Trigonal Li2HfI6 from first principles

This crystal was modelled from Li2HfBr6 (P-31m; itself a constructed crystal) by replacing Br by I.

How was it computed?
VASP relaxed the cell in HSE06+D3, with PBE PAW potentials (Li_sv, I_GW, Hf_pv), a 520 eV cutoff, Gaussian smearing of 0.02 eV, 25% exact exchange screened at 0.2 1/Å, and energies, forces and stresses corrected to twice the k-points along each axis by r2SCAN's change. A copy was also relaxed with r2SCAN+D3(BJ) (our DFT code) and the machine-learned potential PET-OMAD-S+D3(BJ).

Computing times, on virtual CPUs of a shared AMD EPYC server
Method | k-points | One run
HSE06+D3 (VASP) | 3×3×3 | not given
r2SCAN+D3(BJ) (our DFT code) | 4×4×4 | 48 s on 1 CPU
MGGAC (VASP) | 4×4×4 | not given
r2SCAN+rVV10 (VASP) | 4×4×4 | not given
DD-r2SCANH (VASP) | 3×3×2 | not given
HSE06+BSE (VASP) | 5×5×4 | not given
PET-OMAD-S+D3(BJ) | n/a | under 1 s on 1 CPU
One run is the wall time to compute the 9-atom cell from scratch, at fixed geometry with those k-points, plus any analysis of its bands, orbitals and charges, which differs between methods. One run of DD-r2SCANH (VASP) leaves out the run for its permittivity. Semilocal runs correct the energies, forces and stresses of HSE06+D3 (VASP) for a coarse k-mesh, and a single run's time leaves them out. The time of a method with +BSE in its name includes its semilocal bands and screening, but not the run whose gap it borrows.

Spin-orbit coupling is left out of the properties listed below, though the crystal holds I. The formation energy's elemental references include the I2 molecule. HSE06+D3 (VASP): In tests on layered crystals, this functional mostly had a layer's own lattice within 1%, but put the layers 2 to 3% too far apart. The HSE06+D3 k-mesh is coarse, which can put its gap about 0.05 eV off.

What does the calculation predict?
Property | Method and value
Band gap (eV) | HSE06+D3 gives 3.10, r2SCAN+D3(BJ) gives 2.48
Formation energy (eV/atom) | r2SCAN+D3(BJ) gives −1.461, PET-OMAD-S+D3(BJ) gives −1.402
Volume per atom (Å³) | HSE06+D3 gives 35.15, r2SCAN+D3(BJ) gives 34.15, PET-OMAD-S+D3(BJ) gives 29.82
Bulk modulus (GPa) | PET-OMAD-S+D3(BJ) gives 20

In HSE06+D3 the valence edge is mainly I p. The hybrid DD-r2SCANH in the program VASP disagrees on the band gap, giving 3.94 eV. Excitons were added by the Bethe-Salpeter equation (HSE06+BSE, in VASP), on r2SCAN bands moved rigidly to the gap of HSE06+D3. In tests, such excitons' binding energies lay 10 to 90% above those of published calculations. The ions are held still. In a polar crystal their screening weakens the real binding, at times severalfold if it is well under 1 eV. HSE06's gap is often 1 to 3 eV too narrow in a wide-gap crystal, and about 1 eV in a thin film, which puts the excitons too low by as much, and an index up to 15% too high. In HSE06+BSE, the lowest direct exciton's binding energy is 0.79 eV and the lowest bright exciton's energy is 2.42 eV. The binding energy counts from the smallest direct gap, and that exciton is dark or weak.

What is known of its stability?
At 0 K, HSE06+D3 finds no imaginary vibration at the zone centre.

Where are the atoms?
The crystal is trigonal (P-31m). Its primitive cell in fractional coordinates:
a, b, c = 7.208, 7.208, 7.029 Å; α, β, γ = 90°, 90°, 120°
Li 0.3333 0.6667 0
Li 0.6667 0.3333 0
I 0.3198 0 0.2354
I 0.6802 0 0.7646
I 0 0.3198 0.2354
I 0 0.6802 0.7646
I 0.6802 0.6802 0.2354
I 0.3198 0.3198 0.7646
Hf 0 0 0